Relaxed structures: HfC on CdS(000-1)

The contact is strained to fit the semiconductor's face, in one or more orientations, and the learned potential PET-MAD chose the terminations. DFT then relaxed each cell, with the semiconductor's middle held.

A periodic cell with two interfaces (C60Cd47Hf72S57), relaxed in r2SCAN:
236
Lattice="8.3407 7.2232 0 -10.4259 3.6116 0 -2.9184 3.4585 40.4711" pbc="T T T"
Cd -2.085 1.204 1.277
Cd -8.341 4.816 1.277
Cd -4.17 4.816 1.277
Cd 0 4.816 1.277
Cd 4.17 4.816 1.277
Cd -2.085 8.427 1.277
Cd 2.085 8.427 1.277
S -6.255 3.612 2.111
S -2.085 3.612 2.111
S 2.085 3.612 2.111
S -4.17 7.223 2.111
S 0 7.223 2.111
S 4.17 7.223 2.111
S -2.085 10.835 2.111
Cd -6.255 3.612 4.666
Cd -2.085 3.612 4.666
Cd 2.085 3.612 4.666
Cd -4.17 7.223 4.666
Cd 0 7.223 4.666
Cd 4.17 7.223 4.666
Cd -2.085 10.835 4.666
S -2.085 1.204 5.5
S -8.341 4.815 5.5
S -4.17 4.816 5.5
S 0 4.816 5.5
S 4.17 4.816 5.5
S -2.085 8.427 5.5
S 2.085 8.427 5.5
Cd 2.24 8.747 7.924
Cd -8.224 4.837 8.038
Cd -0.041 4.752 8.037
Cd 4.108 4.971 8.036
Cd -4.198 4.852 8.14
Cd 6.194 8.389 8.095
Cd -2.142 8.513 8.145
S 0.063 7.264 8.465
S -4.268 7.321 8.936
S 4.056 7.303 8.936
S -2.014 10.929 8.947
S -2.055 3.564 8.994
S -6.234 3.712 9.005
S 2.079 3.656 8.988
Cd 1.487 7.128 10.433
Cd -1.406 3.055 11.417
Cd -4.925 7.563 11.38
Cd -1.419 11.161 11.418
Cd 1.906 3.37 11.479
S -0.111 5.697 12.122
S 6.149 7.261 12.138
S -2.225 8.337 12.133
S 0.961 9.001 12.149
S -6.498 4.802 12.171
S -3.323 5.103 12.175
S 3.138 6.367 12.177
Hf -5.007 5.871 13.947
Hf -1.876 6.477 13.873
Hf 1.284 7.086 13.904
Hf 4.399 7.723 13.933
Hf -3.915 8.915 13.93
Hf -0.82 9.471 13.93
Hf 2.309 10.106 13.926
Hf -2.942 3.477 14.018
Hf 0.222 4.058 13.961
Hf -8.139 5.285 13.952
Hf -7.059 8.287 13.974
Hf -2.923 11.946 13.956
C 1.615 5.268 15.149
C -3.601 7.101 15.142
C -0.475 7.689 15.124
C -5.711 9.524 15.129
C -2.574 10.11 15.146
C 0.603 10.703 15.142
C -4.634 4.112 15.186
C -1.526 4.669 15.153
C -9.859 5.881 15.178
C -6.74 6.468 15.174
C 2.64 8.285 15.169
C 5.802 8.876 15.201
Hf -1.175 2.88 16.621
Hf -6.396 4.677 16.608
Hf -3.255 5.292 16.613
Hf -0.121 5.888 16.599
Hf 3 6.494 16.602
Hf -8.463 7.093 16.616
Hf -5.329 7.685 16.614
Hf -2.209 8.29 16.591
Hf 0.917 8.891 16.584
Hf 4.03 9.49 16.617
Hf -4.293 10.704 16.603
Hf -1.175 11.299 16.614
C -2.909 3.478 17.916
C 0.22 4.084 17.907
C -8.121 5.283 17.912
C -4.99 5.894 17.909
C -1.863 6.492 17.898
C 1.258 7.086 17.905
C 4.39 7.69 17.911
C -7.075 8.294 17.909
C -3.949 8.893 17.905
C -0.823 9.495 17.901
C 2.305 10.094 17.911
C -2.902 11.902 17.911
Hf -4.649 4.081 19.283
Hf -1.517 4.686 19.289
Hf 1.613 5.287 19.288
Hf -9.857 5.888 19.288
Hf -6.731 6.488 19.29
Hf -3.601 7.091 19.288
Hf -0.471 7.69 19.279
Hf 2.652 8.291 19.283
Hf 5.781 8.895 19.287
Hf -5.684 9.498 19.283
Hf -2.559 10.096 19.284
Hf 0.566 10.698 19.284
C -1.168 2.88 20.627
C -6.383 4.683 20.628
C -3.254 5.285 20.625
C -0.126 5.886 20.624
C 3.002 6.487 20.633
C -8.466 7.093 20.634
C -5.341 7.691 20.634
C -2.213 8.295 20.622
C 0.917 8.896 20.623
C 4.044 9.496 20.629
C -4.296 10.703 20.628
C -1.169 11.305 20.627
Hf -2.908 3.481 21.968
Hf 0.225 4.087 21.978
Hf -8.117 5.289 21.98
Hf -4.995 5.89 21.98
Hf -1.865 6.492 21.972
Hf 1.265 7.087 21.98
Hf 4.392 7.689 21.976
Hf -7.076 8.295 21.979
Hf -3.954 8.899 21.978
Hf -0.821 9.499 21.967
Hf 2.307 10.099 21.971
Hf -2.904 11.909 21.971
C -4.648 4.088 23.341
C -1.514 4.686 23.339
C -9.851 5.898 23.346
C -3.611 7.093 23.344
C -0.469 7.686 23.336
C 2.658 8.288 23.344
C 5.782 8.891 23.344
C -2.565 10.101 23.334
C 0.571 10.711 23.337
C 1.623 5.284 23.369
C -6.733 6.503 23.37
C -5.695 9.492 23.368
Hf -1.171 2.884 24.631
Hf -3.254 5.286 24.632
Hf -2.21 8.3 24.63
Hf 0.914 8.9 24.627
Hf 4.045 9.501 24.632
Hf -1.168 11.307 24.628
Hf -6.383 4.684 24.663
Hf -0.128 5.891 24.661
Hf 3.007 6.473 24.678
Hf -8.453 7.106 24.68
Hf -5.353 7.7 24.682
Hf -4.293 10.705 24.66
C -2.907 3.48 26.024
C -0.818 9.501 25.997
C 0.219 4.074 26.145
C -8.135 5.29 26.136
C -4.984 5.895 26.142
C -1.82 6.479 26.064
C 1.272 7.106 26.134
C 4.384 7.702 26.141
C -3.942 8.882 26.14
C 2.299 10.142 26.065
C -2.939 11.878 26.066
C -7.077 8.296 26.204
Hf -9.869 5.886 27.249
Hf 2.652 8.309 27.244
Hf -4.622 4.059 27.287
Hf -1.558 4.68 27.285
Hf -3.589 7.086 27.251
Hf -0.496 7.742 27.282
Hf -2.506 10.103 27.276
Hf 0.542 10.666 27.279
Hf -4.628 12.547 27.29
Hf -6.732 6.477 27.427
Hf -8.818 8.912 27.422
Hf -5.677 9.508 27.425
S -2.912 3.472 29.135
S -6.336 4.343 29.117
S -0.462 6.021 29.119
S -8.673 6.941 29.139
S -5.102 7.599 29.139
S -7.458 10.364 29.144
S -4.012 10.92 29.118
S -0.822 9.493 29.172
Cd -0.748 7.101 31.493
Cd -2.929 10.62 31.489
Cd 1.21 10.753 31.487
Cd -2.907 3.469 31.687
Cd -9.169 7.082 31.685
Cd -4.991 7.079 31.684
Cd -7.078 10.703 31.683
S -5.007 4.679 32.439
S -0.813 4.685 32.441
S -2.851 8.246 32.377
S 1.265 8.361 32.378
S -4.99 11.883 32.442
S -0.888 11.867 32.376
S -7.079 8.287 32.457
Cd -5.004 4.662 34.971
Cd -0.833 4.662 34.971
Cd -7.089 8.274 34.971
Cd -2.918 8.274 34.971
Cd 1.252 8.274 34.971
Cd -5.004 11.886 34.971
Cd -0.833 11.886 34.971
S -2.918 3.459 35.805
S -9.174 7.07 35.805
S -5.004 7.07 35.805
S -0.833 7.07 35.805
S -7.089 10.682 35.805
S -2.918 10.682 35.805
S 1.252 10.682 35.805
Cd -2.918 3.459 38.36
Cd -9.174 7.07 38.36
Cd -5.004 7.07 38.36
Cd -0.833 7.07 38.36
Cd -7.089 10.682 38.36
Cd -2.918 10.682 38.36
Cd 1.252 10.682 38.36
S -5.004 4.662 39.194
S -11.259 8.274 39.194
S -7.089 8.274 39.194
S -2.918 8.274 39.194
S 1.252 8.274 39.194
S -5.004 11.886 39.194
S -0.833 11.886 39.194

A periodic cell with two interfaces (C35Cd27Hf42S34), relaxed in r2SCAN:
138
Lattice="8.3407 0 0 4.1703 7.2232 0 -2.2357 3.1145 40.6392" pbc="T T T"
Cd 2.085 1.204 1.277
Cd 6.255 1.204 1.277
Cd 4.17 4.816 1.277
Cd 8.341 4.816 1.277
S 2.085 3.612 2.111
S 6.255 3.612 2.111
S 4.17 7.223 2.111
S 8.341 7.223 2.111
Cd 2.085 3.612 4.666
Cd 6.255 3.612 4.666
Cd 4.17 7.223 4.666
Cd 8.341 7.223 4.666
S 2.085 1.204 5.5
S 6.255 1.204 5.5
S 4.17 4.816 5.5
S 8.341 4.816 5.5
Cd 6.344 1.575 7.946
Cd 8.46 4.838 8.032
Cd 2.027 1.153 8.081
Cd 4.105 4.849 8.124
S 8.477 7.306 8.668
S 4.011 7.273 8.89
S 6.322 3.876 9.027
S 2.057 3.503 9.055
Cd 10.193 7.178 10.494
Cd 1.617 2.599 11.509
Cd 6.904 4.496 11.516
S 6.857 1.564 12.269
S 4.327 3.465 12.296
S 10.19 5.422 12.272
S 4.959 6.588 12.293
S 7.846 7.608 12.287
Hf 3.742 5.189 14.034
Hf 9.681 7.252 14.033
Hf 3.154 2.092 14.077
Hf 6.095 3.131 14.09
Hf 9.077 4.168 14.096
Hf 6.693 6.249 14.071
Hf 4.324 8.285 14.058
C 4.913 1.766 15.295
C 7.896 2.782 15.307
C 2.505 3.833 15.291
C 5.505 4.853 15.316
C 8.52 5.875 15.295
C 3.141 6.944 15.283
C 6.129 7.929 15.303
Hf 6.708 1.406 16.741
Hf 1.341 2.448 16.744
Hf 4.323 3.479 16.745
Hf 7.292 4.511 16.742
Hf 1.941 5.544 16.74
Hf 4.913 6.569 16.738
Hf 7.895 7.606 16.748
C 3.133 2.096 18.063
C 6.109 3.137 18.059
C 0.753 4.165 18.06
C 3.727 5.197 18.057
C 6.705 6.231 18.062
C 9.685 7.261 18.056
C 4.322 8.295 18.058
Hf 4.918 1.759 19.441
Hf 7.898 2.79 19.437
Hf 2.533 3.822 19.441
Hf 5.512 4.854 19.442
Hf 8.49 5.886 19.44
Hf 3.13 6.916 19.441
Hf 6.109 7.949 19.44
C 1.344 2.447 20.794
C 4.323 3.475 20.791
C 7.302 4.511 20.791
C 1.941 5.54 20.789
C 4.917 6.573 20.792
C 7.899 7.606 20.794
C 10.878 8.638 20.794
Hf 6.112 3.133 22.143
Hf 0.747 4.167 22.147
Hf 3.731 5.198 22.15
Hf 3.134 2.1 22.152
Hf 6.711 6.234 22.154
Hf 9.691 7.264 22.15
Hf 4.33 8.295 22.151
C -0.444 2.785 23.521
C 2.537 3.827 23.529
C 5.517 4.856 23.526
C 8.499 5.884 23.524
C 3.131 6.913 23.525
C 6.111 7.951 23.533
C 9.086 8.983 23.521
Hf 4.325 3.466 24.836
Hf 7.302 4.52 24.836
Hf 1.941 5.543 24.827
Hf 2.552 8.642 24.839
Hf 1.345 2.441 24.852
Hf 4.931 6.58 24.852
Hf 7.897 7.612 24.862
C 6.116 3.131 26.217
C 3.138 2.09 26.304
C 0.782 4.151 26.303
C 3.733 5.233 26.31
C 6.693 6.224 26.299
C 9.658 7.246 26.306
C 4.327 8.301 26.302
Hf -0.474 2.788 27.505
Hf 2.492 3.823 27.512
Hf 5.545 4.825 27.494
Hf 8.519 5.927 27.51
Hf 3.152 6.874 27.512
Hf 9.106 9.02 27.505
Hf 6.114 7.954 27.579
S 1.22 2.496 29.308
S 1.939 5.534 29.318
S 4.934 6.428 29.3
S 8.008 7.679 29.303
S 6.115 3.117 29.351
Cd 1.846 3.116 31.745
Cd 4.079 6.656 31.743
Cd 8.237 6.821 31.743
Cd 6.111 3.124 31.888
S 3.957 4.259 32.581
S -0.172 4.418 32.582
S 2.031 7.915 32.58
S 6.109 7.936 32.623
Cd -0.151 4.318 35.139
Cd 4.02 4.318 35.139
Cd 1.935 7.93 35.139
Cd 6.105 7.93 35.139
S 1.935 3.114 35.973
S 6.105 3.114 35.973
S 4.02 6.726 35.973
S 8.19 6.726 35.973
Cd 1.935 3.114 38.528
Cd 6.105 3.114 38.528
Cd 4.02 6.726 38.528
Cd 8.19 6.726 38.528
S -0.151 4.318 39.362
S 4.02 4.318 39.362
S 1.935 7.93 39.362
S 6.105 7.93 39.362
